Relaxed point defects in BeCMg (P4/nmm)

Each is one defect in a periodic cell, named by the atoms that it adds and removes. Nearby atoms may have rearranged, and its site needn't be the most stable one. Unless it was free, the lattice is the bulk crystal's, which may come from another functional.

One C vacancy (Be32C31Mg32, charge -4), relaxed in r2SCAN:
95
Lattice="6.3976 6.3976 -5.3128 6.3976 -6.3976 -5.3128 -6.3976 6.3976 -5.3128" pbc="T T T"
Mg 5.694 5.748 -14.105
Mg 4.03 4.117 -12.518
Mg 7.271 4.161 -12.462
Mg 4.059 7.195 -12.419
C 2.359 2.511 -11.885
C 5.696 2.497 -11.856
C 8.813 2.432 -11.753
C 2.38 5.629 -11.687
C 2.38 8.764 -11.689
C 5.581 5.604 -11.555
Be 2.465 0.796 -10.969
Be 5.636 0.799 -10.886
Be 4.004 2.397 -10.882
Be 0.812 2.39 -10.806
Be 8.785 0.801 -10.694
Be 11.931 0.798 -10.746
Be 7.188 2.426 -10.674
Be 2.396 3.945 -10.655
Be 10.383 2.397 -10.636
Be 5.606 3.979 -10.623
Be 0.818 5.612 -10.607
Be 3.995 5.59 -10.592
Be 2.385 7.197 -10.599
Be 0.817 8.781 -10.612
Be 8.806 3.973 -10.535
Be 7.182 5.596 -10.496
C 4.049 0.8 -10.278
C 7.169 0.798 -9.629
C 10.288 0.802 -9.626
C 3.977 3.932 -9.581
C 0.85 3.833 -9.514
C 7.155 3.923 -9.48
C 0.854 7.198 -9.457
C 3.966 7.198 -9.471
C 0.848 10.557 -9.516
Mg 2.498 -0.574 -8.931
Mg 5.407 -0.603 -8.928
Mg 2.496 2.167 -8.933
Mg 5.414 2.202 -8.924
Mg 8.766 -0.705 -8.789
Mg -0.708 2.244 -8.793
Mg 8.766 2.302 -8.784
Mg -0.719 5.489 -8.754
Mg 2.427 5.506 -8.768
Mg 5.542 5.529 -8.759
Mg -0.719 8.907 -8.755
Mg 2.426 8.89 -8.77
Mg -2.313 7.198 -7.277
Mg 7.135 -2.289 -7.192
Mg 0.872 3.836 -7.15
Mg -2.366 3.878 -7.206
Mg 7.135 3.891 -7.191
Mg 0.876 7.199 -7.229
Mg 3.963 7.199 -7.198
Mg 3.978 -2.232 -7.11
Mg 0.935 0.795 -7.056
Mg 7.011 0.796 -7.143
Mg 3.979 3.835 -7.115
Mg 3.951 0.793 -6.937
C -4.039 5.487 -6.572
C 5.573 -3.967 -6.45
C -0.7 5.501 -6.545
C 2.417 5.567 -6.44
C 5.575 5.567 -6.45
C -0.815 2.39 -6.25
C 5.614 -0.823 -6.117
C 2.412 2.419 -6.058
C 5.614 2.422 -6.132
C 2.412 -0.822 -6.047
Be -2.395 5.601 -5.573
Be -5.585 5.609 -5.491
Be 0.789 5.572 -5.362
Be -2.402 2.407 -5.282
Be -0.792 4.017 -5.312
Be -4.002 4.051 -5.344
Be 5.609 4.061 -5.252
Be 3.988 5.601 -5.326
Be 5.61 -2.462 -5.247
Be -0.792 0.799 -5.225
Be 0.785 2.399 -5.19
Be 2.409 4.02 -5.226
Be 4.017 -0.824 -5.133
Be 2.403 0.798 -5.114
Be 5.608 0.799 -5.14
Be 4.017 2.423 -5.141
C -2.42 4.062 -4.278
C 0.759 4.07 -4.172
C 4.023 -2.499 -4.144
C 0.751 0.8 -4.11
C 4.031 0.802 -4.097
C 4.022 4.096 -4.148
Mg 2.379 -0.873 -3.426
Mg -0.855 2.469 -3.447
Mg 2.379 2.47 -3.428
Mg 0.736 0.8 -1.914

One C vacancy (Be32C31Mg32, charge -3, atomic moments summing to 0.4 μB), relaxed in r2SCAN:
95
Lattice="6.3976 6.3976 -5.3128 6.3976 -6.3976 -5.3128 -6.3976 6.3976 -5.3128" pbc="T T T"
Mg 5.701 5.726 -14.1
Mg 4.032 4.106 -12.515
Mg 7.267 4.146 -12.454
Mg 4.057 7.196 -12.423
C 2.344 2.491 -11.877
C 5.676 2.474 -11.841
C 8.812 2.421 -11.732
C 2.381 5.622 -11.692
C 2.381 8.771 -11.694
C 5.584 5.601 -11.586
Be 2.468 0.797 -10.993
Be 5.618 0.799 -10.865
Be 3.99 2.391 -10.863
Be 11.953 0.799 -10.783
Be 0.801 2.412 -10.823
Be 0.802 11.983 -10.822
Be 8.792 0.8 -10.684
Be 7.185 2.418 -10.66
Be 2.39 3.946 -10.652
Be 5.604 3.976 -10.625
Be 0.816 5.611 -10.611
Be 3.994 5.59 -10.603
Be 2.39 7.197 -10.601
Be 0.816 8.782 -10.615
Be 8.807 3.976 -10.542
Be 7.186 5.592 -10.503
C 4.005 0.8 -10.215
C 7.177 0.798 -9.615
C 10.372 0.8 -9.589
C 3.978 3.939 -9.58
C 0.848 3.837 -9.513
C 7.157 3.928 -9.489
C 0.856 7.198 -9.459
C 3.972 7.197 -9.484
C 0.847 10.554 -9.514
Mg 2.487 -0.589 -8.91
Mg 5.409 -0.616 -8.912
Mg 2.484 2.185 -8.912
Mg 5.413 2.213 -8.908
Mg 8.779 -0.725 -8.785
Mg -0.699 2.269 -8.786
Mg 8.778 2.322 -8.782
Mg -0.721 5.492 -8.754
Mg 2.425 5.512 -8.77
Mg 5.541 5.532 -8.764
Mg -0.721 8.903 -8.756
Mg 2.424 8.884 -8.771
Mg -2.305 7.199 -7.282
Mg 7.134 -2.286 -7.203
Mg -2.366 3.89 -7.202
Mg 7.134 3.886 -7.203
Mg 0.868 7.198 -7.218
Mg 3.953 7.199 -7.202
Mg 3.978 -2.241 -7.114
Mg 7.033 0.797 -7.14
Mg 3.977 3.843 -7.118
Mg 0.869 3.853 -7.142
Mg 0.931 0.796 -7.026
Mg 3.964 0.795 -6.925
C -4.054 5.506 -6.563
C 5.565 -3.967 -6.457
C -0.722 5.523 -6.529
C 5.567 5.567 -6.456
C 2.415 5.576 -6.421
C -0.812 2.394 -6.278
C 2.416 -0.82 -6.072
C 5.619 -0.822 -6.133
C 2.415 2.418 -6.078
C 5.618 2.421 -6.144
Be -2.409 5.607 -5.553
Be 4.002 -3.995 -5.318
Be 5.606 -2.448 -5.255
Be -2.403 2.407 -5.291
Be -0.794 4.02 -5.313
Be 5.605 4.047 -5.259
Be -4.008 4.05 -5.34
Be 0.786 5.579 -5.347
Be 4.003 5.594 -5.32
Be -0.794 0.799 -5.233
Be 0.789 2.404 -5.195
Be 2.41 4.018 -5.233
Be 4.018 -0.824 -5.141
Be 2.407 0.798 -5.121
Be 5.615 0.798 -5.144
Be 4.017 2.424 -5.148
C -2.419 4.056 -4.274
C 0.76 4.066 -4.179
C 4.023 -2.489 -4.146
C 0.753 0.8 -4.127
C 4.03 0.801 -4.106
C 4.023 4.086 -4.15
Mg -0.856 2.465 -3.452
Mg 2.381 -0.867 -3.429
Mg 2.38 2.465 -3.431
Mg 0.74 0.8 -1.931

One Be vacancy (Be31C32Mg32, charge -1, atomic moments summing to 0.6 μB), loosely relaxed in r2SCAN:
95
Lattice="6.3976 6.3976 -5.3128 6.3976 -6.3976 -5.3128 -6.3976 6.3976 -5.3128" pbc="T T T"
Mg 5.574 5.617 -14.106
Mg 4.002 4.009 -12.471
Mg 7.225 4.035 -12.503
Mg 4.005 7.195 -12.46
C 2.399 2.524 -11.78
C 5.605 2.399 -11.714
C 8.799 2.405 -11.744
C 2.401 5.633 -11.69
C 5.593 5.595 -11.706
C 2.401 8.756 -11.689
Be 7.202 2.405 -10.651
Be 5.61 0.796 -10.614
Be 8.799 0.797 -10.642
Be 11.987 0.797 -10.614
Be 0.786 2.409 -10.637
Be 4.012 2.407 -10.64
Be 2.401 3.997 -10.612
Be 5.609 3.997 -10.626
Be 0.787 5.597 -10.613
Be 4.014 5.597 -10.611
Be 2.401 7.194 -10.59
Be 0.787 8.793 -10.612
Be 2.402 10.391 -10.612
Be 0.79 11.982 -10.64
C 7.238 0.797 -9.563
C 10.358 0.797 -9.561
C 0.687 0.797 -9.48
C 4.114 0.797 -9.481
C 0.797 4 -9.545
C 4.004 3.999 -9.546
C 7.2 3.988 -9.545
C 0.795 7.195 -9.52
C 4.005 7.194 -9.52
C 0.798 10.389 -9.545
Mg 2.399 -0.621 -8.953
Mg 2.402 2.213 -8.955
Mg 5.622 -0.778 -8.793
Mg 8.797 -0.789 -8.815
Mg -0.823 2.371 -8.793
Mg 5.624 2.373 -8.794
Mg 8.797 2.382 -8.815
Mg 2.401 5.578 -8.771
Mg 2.4 8.81 -8.771
Mg -0.845 5.615 -8.747
Mg 5.647 5.615 -8.747
Mg -0.848 8.773 -8.747
Mg 3.976 -2.363 -7.191
Mg 7.2 -2.388 -7.157
Mg 0.791 0.798 -7.169
Mg 4.011 0.796 -7.169
Mg -2.397 3.983 -7.158
Mg 0.827 3.955 -7.191
Mg 3.975 3.957 -7.191
Mg 7.198 3.982 -7.158
Mg 0.791 7.196 -7.151
Mg 4.012 7.194 -7.152
Mg 7.194 0.798 -7.148
Mg -2.546 7.197 -6.998
C -3.995 5.468 -6.467
C 5.595 -3.999 -6.4
C 2.401 -0.797 -6.401
C 5.607 -0.803 -6.394
C -0.805 2.396 -6.394
C 2.402 2.391 -6.401
C 5.606 2.396 -6.394
C -0.793 5.592 -6.402
C 2.4 5.586 -6.431
C 5.595 5.593 -6.4
Be 3.996 -3.992 -5.339
Be 2.402 -2.399 -5.325
Be 5.591 -2.4 -5.313
Be 0.807 -0.798 -5.313
Be 3.993 -0.799 -5.314
Be -0.788 0.796 -5.307
Be 2.401 0.796 -5.317
Be 5.591 0.796 -5.307
Be -2.384 2.396 -5.299
Be 0.808 2.393 -5.314
Be 3.993 2.393 -5.312
Be -0.789 3.993 -5.314
Be 2.401 3.992 -5.324
Be 5.592 3.993 -5.314
Be -2.385 5.585 -5.324
Be 0.803 5.586 -5.339
Be 3.996 5.587 -5.34
C 3.999 -2.41 -4.232
C 0.807 0.798 -4.228
C 3.994 0.795 -4.228
C -2.393 3.991 -4.232
C 0.802 4.002 -4.232
C 4 4.005 -4.233
Mg 2.4 -0.819 -3.468
Mg 2.402 2.412 -3.468
Mg -0.753 2.376 -3.434
Mg 0.953 0.795 -1.683

One interstitial C atom (Be32C33Mg32, charge +2), loosely relaxed in r2SCAN:
97
Lattice="6.3976 6.3976 -5.3128 6.3976 -6.3976 -5.3128 -6.3976 6.3976 -5.3128" pbc="T T T"
Mg 5.571 5.573 -14.079
C 2.388 2.392 -12.506
Mg 4.01 4.01 -12.474
Mg 7.17 3.978 -12.442
Mg 3.978 7.173 -12.443
C 8.794 2.4 -11.69
C 5.578 5.58 -11.711
C 2.398 8.795 -11.69
C 5.538 2.4 -11.643
C 2.4 5.538 -11.644
C 2.405 2.403 -11.211
Be 5.597 0.788 -10.59
Be 8.795 0.802 -10.623
Be 11.995 0.787 -10.589
Be 7.193 2.4 -10.581
Be 5.597 4.008 -10.591
Be 8.796 3.994 -10.619
Be 0.787 5.598 -10.591
Be 4.007 5.597 -10.591
Be 7.19 5.584 -10.628
Be 2.399 7.193 -10.582
Be 5.582 7.192 -10.628
Be 0.8 8.796 -10.623
Be 3.992 8.796 -10.62
Be 0.786 11.995 -10.59
Be 2.4 0.672 -10.425
Be 0.669 2.4 -10.425
Be 4.121 2.401 -10.427
Be 2.399 4.123 -10.426
C 0.79 0.79 -9.47
C 4.01 0.791 -9.471
C 7.198 0.79 -9.513
C 10.392 0.791 -9.513
C 0.79 4.01 -9.47
C 4.008 4.009 -9.472
C 7.199 4.007 -9.514
C 0.789 7.199 -9.513
C 4.005 7.199 -9.514
C 0.79 10.393 -9.512
Mg 5.62 -0.828 -8.765
Mg 8.794 -0.828 -8.812
Mg 8.793 2.399 -8.762
Mg -0.829 5.622 -8.765
Mg 5.618 5.62 -8.769
Mg -0.829 8.796 -8.81
Mg 2.398 8.794 -8.762
Mg 2.398 -0.894 -8.694
Mg -0.897 2.398 -8.693
Mg 2.392 2.395 -8.719
Mg 5.696 2.399 -8.694
Mg 2.397 5.696 -8.693
Mg 7.177 -2.38 -7.163
Mg 0.775 0.777 -7.156
Mg 4.021 0.774 -7.155
Mg 0.774 4.021 -7.155
Mg 4.022 4.023 -7.155
Mg -2.383 7.18 -7.163
Mg 4.024 -2.419 -7.132
Mg 7.217 0.773 -7.129
Mg -2.42 4.024 -7.132
Mg 7.219 4.024 -7.131
Mg 0.772 7.218 -7.129
Mg 4.023 7.22 -7.131
C 2.397 -0.83 -6.406
C 5.614 -0.817 -6.395
C -0.831 2.399 -6.405
C 2.397 2.398 -6.415
C 5.622 2.398 -6.406
C -0.819 5.614 -6.395
C 2.397 5.624 -6.406
C 5.615 5.616 -6.396
C 5.655 -3.999 -6.333
C -3.999 5.655 -6.333
Be 2.398 0.743 -5.387
Be 0.742 2.398 -5.386
Be 4.05 2.399 -5.384
Be 2.398 4.051 -5.385
Be 4.002 -3.999 -5.272
Be 5.597 -2.388 -5.28
Be 4.002 -0.815 -5.315
Be 5.609 0.793 -5.312
Be -4 4.003 -5.272
Be -0.816 4.002 -5.314
Be 5.611 4.005 -5.314
Be -2.391 5.598 -5.278
Be 0.792 5.61 -5.313
Be 4.004 5.613 -5.315
C 0.782 0.783 -4.285
C 4.008 0.785 -4.286
C 0.784 4.009 -4.285
C 4.009 4.011 -4.284
C 3.997 -2.394 -4.202
C -2.396 3.997 -4.201
Mg 2.397 2.398 -3.828
Mg 2.4 -0.777 -3.498
Mg -0.779 2.4 -3.496
Mg 0.778 0.778 -1.85

One interstitial C atom (Be32C33Mg32, charge -2), loosely relaxed in r2SCAN:
97
Lattice="6.3976 6.3976 -5.3128 6.3976 -6.3976 -5.3128 -6.3976 6.3976 -5.3128" pbc="T T T"
Mg 5.734 5.717 -14.124
Mg 4.074 4.059 -12.475
Mg 7.213 4.113 -12.413
Mg 4.129 7.198 -12.413
C 2.479 2.463 -11.854
C 5.637 2.412 -11.72
C 8.789 2.412 -11.719
C 2.426 5.621 -11.72
C 2.428 8.775 -11.719
C 5.587 5.573 -11.512
Be 2.451 0.802 -10.853
Be 11.979 0.802 -10.855
Be 0.819 2.435 -10.853
Be 0.819 11.962 -10.853
Be 5.609 0.8 -10.656
Be 8.819 0.8 -10.654
Be 3.988 2.404 -10.663
Be 2.419 3.972 -10.662
Be 0.816 5.593 -10.654
Be 0.816 8.803 -10.655
Be 7.212 2.405 -10.615
Be 5.596 3.978 -10.575
Be 3.992 5.581 -10.575
Be 2.422 7.197 -10.617
Be 7.212 5.552 -10.479
Be 5.568 7.197 -10.478
C 0.817 0.8 -10.15
C 3.98 0.801 -9.632
C 10.446 0.801 -9.633
C 0.817 3.964 -9.63
C 0.818 10.43 -9.633
C 7.214 0.799 -9.528
C 3.964 3.95 -9.514
C 7.214 3.947 -9.481
C 0.817 7.199 -9.529
C 3.962 7.198 -9.48
Mg 5.559 -0.754 -8.786
Mg 8.866 -0.753 -8.786
Mg 2.299 -0.68 -8.805
Mg -0.664 2.279 -8.809
Mg 2.298 2.28 -8.802
Mg 5.559 2.354 -8.786
Mg 8.865 2.354 -8.785
Mg -0.738 5.547 -8.786
Mg 2.37 5.543 -8.786
Mg 5.556 5.542 -8.754
Mg -0.738 8.849 -8.786
Mg 2.371 8.851 -8.786
C 0.816 0.8 -8.647
Mg 3.959 -2.341 -7.163
Mg 7.213 -2.324 -7.217
Mg 7.214 0.803 -7.156
Mg -2.324 3.94 -7.161
Mg 3.959 3.942 -7.162
Mg 7.214 3.922 -7.217
Mg -2.307 7.199 -7.219
Mg 0.816 7.198 -7.156
Mg 3.94 7.199 -7.216
Mg 3.904 0.8 -7.102
Mg 0.817 3.888 -7.1
Mg 0.817 0.8 -6.8
C 5.553 -3.935 -6.541
C -3.918 5.536 -6.542
C 5.553 5.536 -6.541
C 5.603 -0.776 -6.406
C 5.602 2.376 -6.405
C -0.762 5.586 -6.407
C 2.394 5.587 -6.406
C 2.443 -0.828 -6.202
C -0.81 2.426 -6.201
C 2.443 2.428 -6.203
Be 5.613 -2.426 -5.351
Be -3.978 4.025 -5.35
Be 5.613 4.026 -5.35
Be 4.041 -3.994 -5.349
Be 2.434 -2.422 -5.262
Be 4.037 -0.818 -5.261
Be 5.61 0.8 -5.302
Be -2.405 2.417 -5.262
Be 4.037 2.418 -5.261
Be -0.801 4.02 -5.26
Be 2.434 4.022 -5.262
Be -2.411 5.596 -5.35
Be 0.815 5.594 -5.305
Be 4.042 5.596 -5.35
Be 2.462 0.799 -5.168
Be 0.815 2.447 -5.166
C 4.068 -2.451 -4.202
C 0.816 0.8 -4.152
C 4.065 0.8 -4.17
C -2.435 4.05 -4.201
C 0.817 4.052 -4.169
C 4.069 4.052 -4.202
Mg 2.472 -0.857 -3.442
Mg -0.84 2.457 -3.441
Mg 2.471 2.457 -3.443
Mg 0.819 0.802 -1.918

One interstitial C atom (Be32C33Mg32, charge +1, atomic moments summing to 0.6 μB), loosely relaxed in r2SCAN:
97
Lattice="6.3976 6.3976 -5.3128 6.3976 -6.3976 -5.3128 -6.3976 6.3976 -5.3128" pbc="T T T"
Mg 5.568 5.569 -14.074
C 2.398 2.399 -12.499
Mg 3.988 3.991 -12.476
Mg 7.163 3.969 -12.442
Mg 3.969 7.165 -12.443
C 8.796 2.398 -11.696
C 5.573 5.574 -11.711
C 2.397 8.797 -11.695
C 5.537 2.411 -11.644
C 2.41 5.541 -11.643
C 2.398 2.399 -11.169
Be 5.58 0.803 -10.591
Be 8.793 0.803 -10.62
Be 11.994 0.778 -10.587
Be 7.188 2.402 -10.587
Be 5.596 4.018 -10.587
Be 8.797 3.994 -10.62
Be 0.801 5.581 -10.59
Be 4.016 5.598 -10.587
Be 7.185 5.586 -10.634
Be 2.401 7.19 -10.589
Be 5.585 7.187 -10.633
Be 0.8 8.794 -10.621
Be 3.993 8.798 -10.621
Be 0.777 11.995 -10.587
Be 2.349 0.694 -10.414
Be 0.697 2.349 -10.416
Be 4.097 2.446 -10.417
Be 2.444 4.103 -10.413
C 3.996 0.799 -9.475
C 7.189 0.793 -9.514
C 10.38 0.793 -9.517
C 0.799 3.998 -9.474
C 7.21 4.002 -9.517
C 0.792 7.191 -9.513
C 4.001 7.212 -9.516
C 0.792 10.382 -9.517
C 0.758 0.758 -9.425
C 4.037 4.039 -9.428
Mg 5.621 -0.828 -8.767
Mg 8.797 -0.831 -8.814
Mg 8.795 2.398 -8.763
Mg -0.828 5.622 -8.766
Mg 5.622 5.624 -8.763
Mg -0.832 8.798 -8.815
Mg 2.397 8.796 -8.764
Mg 2.389 -0.893 -8.697
Mg -0.892 2.39 -8.698
Mg 2.396 2.398 -8.711
Mg 5.685 2.407 -8.699
Mg 2.404 5.688 -8.698
Mg 0.765 0.765 -7.155
Mg 4.022 0.774 -7.16
Mg 0.774 4.023 -7.16
Mg 4.031 4.034 -7.157
Mg 4.028 -2.423 -7.13
Mg 7.202 -2.404 -7.149
Mg 7.22 0.768 -7.13
Mg -2.422 4.028 -7.13
Mg 7.223 4.032 -7.13
Mg -2.405 7.202 -7.149
Mg 0.766 7.222 -7.13
Mg 4.031 7.225 -7.13
C 2.405 -0.831 -6.41
C 5.621 -0.826 -6.397
C -0.832 2.406 -6.41
C 2.398 2.399 -6.419
C 5.626 2.39 -6.412
C -0.826 5.622 -6.397
C 2.389 5.628 -6.411
C 5.62 5.621 -6.398
C 5.656 -4.011 -6.333
C -4.012 5.655 -6.332
Be 2.395 0.746 -5.391
Be 0.745 2.396 -5.392
Be 4.048 2.403 -5.394
Be 2.402 4.05 -5.393
Be 4.003 -4.002 -5.274
Be 5.613 -2.404 -5.277
Be 4.008 -0.817 -5.319
Be 5.614 0.787 -5.317
Be -4.003 4.004 -5.275
Be -0.818 4.008 -5.318
Be 5.608 4.009 -5.321
Be -2.406 5.614 -5.276
Be 0.786 5.615 -5.317
Be 4.007 5.608 -5.321
C 0.778 0.78 -4.315
C 4.01 0.785 -4.287
C 0.783 4.011 -4.286
C 4.015 4.016 -4.317
C 4.002 -2.395 -4.202
C -2.395 4.003 -4.201
Mg 2.398 2.398 -3.813
Mg 2.395 -0.77 -3.501
Mg -0.772 2.396 -3.501
Mg 0.807 0.806 -1.853

C in place of one Mg atom (Be32C33Mg31, charge +2), loosely relaxed in r2SCAN:
96
Lattice="6.3976 6.3976 -5.3128 6.3976 -6.3976 -5.3128 -6.3976 6.3976 -5.3128" pbc="T T T"
Mg 5.694 5.651 -14.191
Mg 7.196 3.749 -12.543
Mg 3.964 3.96 -12.468
Mg 3.994 7.24 -12.448
C 5.893 5.745 -11.944
C 2.41 2.424 -11.75
C 5.592 2.448 -11.713
C 8.804 2.444 -11.72
C 2.452 5.609 -11.713
C 2.396 8.808 -11.731
Be 2.381 0.824 -10.693
Be 0.802 2.386 -10.678
Be 0.803 8.825 -10.654
Be 5.587 0.812 -10.598
Be 8.814 0.813 -10.603
Be 3.946 2.41 -10.585
Be 7.201 2.388 -10.589
Be 8.78 3.907 -10.557
Be 2.39 3.956 -10.587
Be 0.8 5.598 -10.605
Be 2.388 7.22 -10.64
Be 5.614 3.893 -10.541
Be 3.824 5.615 -10.492
C 0.803 0.793 -9.745
C 7.197 4.023 -9.582
C 4.045 4.054 -9.604
C 4.02 7.188 -9.603
C 0.802 10.39 -9.568
C 3.971 0.829 -9.516
C 7.199 0.839 -9.525
C 10.426 0.829 -9.521
C 0.802 3.982 -9.509
C 0.804 7.194 -9.543
Mg 2.305 -0.747 -8.869
Mg 5.569 -0.793 -8.775
Mg 8.829 -0.793 -8.779
Mg -0.83 8.813 -8.845
Mg 2.432 8.816 -8.842
Mg 5.568 2.355 -8.736
Mg 8.835 2.363 -8.742
Mg -0.726 5.614 -8.725
Mg 2.327 5.613 -8.724
Mg 5.511 5.641 -8.741
Mg -0.605 2.188 -8.645
Mg 2.213 2.192 -8.649
Mg 4.038 -2.436 -7.155
Mg 7.2 -2.387 -7.159
Mg 7.203 0.814 -7.159
Mg -2.363 3.997 -7.173
Mg 3.972 4 -7.175
Mg 7.201 4.022 -7.189
Mg 4.012 0.845 -7.134
Mg 0.801 4.021 -7.112
Mg -2.394 7.24 -7.146
Mg 0.803 7.226 -7.129
Mg 4 7.238 -7.148
C 0.808 -0.503 -6.863
C 2.117 -0.675 -6.598
C -3.975 5.597 -6.45
C 5.591 -3.975 -6.437
C 5.555 -0.787 -6.397
C 5.608 2.411 -6.417
C -0.846 2.474 -6.355
C 2.449 2.472 -6.361
C 2.402 5.648 -6.388
C 5.583 5.597 -6.45
C -0.796 5.651 -6.389
Be 5.623 -5.572 -5.382
Be -0.728 0.928 -5.355
Be 2.334 0.924 -5.357
Be 0.802 2.386 -5.444
Be -5.594 5.622 -5.41
Be 4.055 -3.987 -5.271
Be 5.61 -2.441 -5.272
Be 5.617 0.822 -5.329
Be -2.399 2.449 -5.33
Be 4.001 2.451 -5.331
Be -3.998 4.015 -5.344
Be -0.811 4.038 -5.294
Be 2.416 4.036 -5.297
Be 5.605 4.015 -5.348
Be -2.414 5.615 -5.326
Be 0.802 5.628 -5.289
Be 4.016 5.615 -5.33
Be 4.174 -0.779 -5.183
Be 0.805 -0.775 -5.076
C 3.954 -2.341 -4.293
C 3.985 0.794 -4.288
C 0.801 0.801 -4.239
C -2.422 4.035 -4.199
C 0.8 4.037 -4.221
C 4.025 4.035 -4.204
Mg -0.771 2.449 -3.496
Mg 2.375 2.448 -3.496
Mg 2.493 -0.755 -3.428
Mg 0.805 0.822 -1.871

C in place of one Mg atom (Be32C33Mg31, charge -2), loosely relaxed in r2SCAN:
96
Lattice="6.3976 6.3976 -5.3128 6.3976 -6.3976 -5.3128 -6.3976 6.3976 -5.3128" pbc="T T T"
Mg 5.761 5.843 -13.972
Mg 3.995 4.022 -12.487
Mg 3.897 7.196 -12.461
Mg 7.22 3.98 -12.397
C 2.432 2.426 -11.761
C 5.609 2.434 -11.705
C 8.807 2.393 -11.717
C 2.381 5.612 -11.663
C 5.502 5.673 -11.691
C 2.381 8.781 -11.661
Be 2.408 0.798 -10.689
Be 8.829 0.799 -10.653
Be 0.822 2.382 -10.685
Be 5.592 0.798 -10.632
Be 3.987 2.408 -10.61
Be 7.21 2.376 -10.576
Be 2.418 3.964 -10.586
Be 8.809 3.966 -10.615
Be 0.796 5.591 -10.587
Be 3.985 5.59 -10.577
Be 2.387 7.197 -10.564
Be 0.794 8.802 -10.588
Be 3.983 8.804 -10.576
Be 5.637 3.938 -10.517
Be 5.526 7.191 -10.453
C 0.846 0.798 -9.81
C 7.205 0.798 -9.562
C 3.999 0.799 -9.524
C 10.408 0.801 -9.544
C 0.813 3.956 -9.489
C 4.019 3.996 -9.541
C 0.795 7.197 -9.478
C 3.983 7.197 -9.5
C 0.813 10.436 -9.488
C 7.197 3.853 -9.429
Mg 5.616 -0.766 -8.753
Mg 8.795 -0.789 -8.79
Mg 8.794 2.386 -8.791
Mg 5.736 5.518 -8.823
Mg -0.807 5.564 -8.758
Mg 2.406 5.577 -8.751
Mg -0.808 8.83 -8.756
Mg 2.29 -0.668 -8.695
Mg -0.646 2.165 -8.665
Mg 2.278 2.253 -8.688
Mg 5.618 2.355 -8.748
Mg 2.404 8.818 -8.748
Mg 4.015 -2.395 -7.152
Mg -2.404 3.978 -7.178
Mg 4.014 3.993 -7.152
Mg -2.457 7.198 -7.21
Mg 4.055 7.195 -7.188
Mg 7.216 -2.355 -7.135
Mg 4.032 0.796 -7.119
Mg 7.204 0.796 -7.105
Mg 0.826 4.02 -7.091
Mg 7.212 3.951 -7.135
Mg 0.814 7.198 -7.14
C -0.29 0.813 -6.918
C 5.603 -3.98 -6.442
C 2.448 -0.836 -6.38
C 5.611 -0.795 -6.352
C -0.895 2.333 -6.382
C 2.451 2.434 -6.379
C 5.61 2.391 -6.352
C -3.964 5.568 -6.448
C -0.789 5.565 -6.394
C 2.409 5.603 -6.405
C 5.602 5.578 -6.44
Be 0.795 -0.257 -5.878
Be 0.796 1.868 -5.863
Be 5.644 -5.599 -5.386
Be 2.482 0.799 -5.356
Be -5.576 5.613 -5.373
Be 4.039 -4.003 -5.284
Be 5.605 -2.451 -5.259
Be 4.01 -0.83 -5.287
Be 5.592 0.799 -5.262
Be 4.011 2.427 -5.285
Be -3.98 4.028 -5.276
Be 2.41 4.026 -5.301
Be 5.604 4.049 -5.254
Be -2.408 5.586 -5.299
Be 0.813 5.618 -5.264
Be 4.04 5.601 -5.28
Be -0.754 4.042 -5.215
C 4.011 -2.418 -4.214
C 0.781 0.799 -4.245
C 3.999 0.797 -4.214
C -2.378 4 -4.227
C 4.011 4.016 -4.212
C 0.801 4.14 -4.119
Mg 2.277 -0.842 -3.584
Mg 2.282 2.438 -3.579
Mg -0.663 2.472 -3.51
Mg 0.829 0.799 -1.853
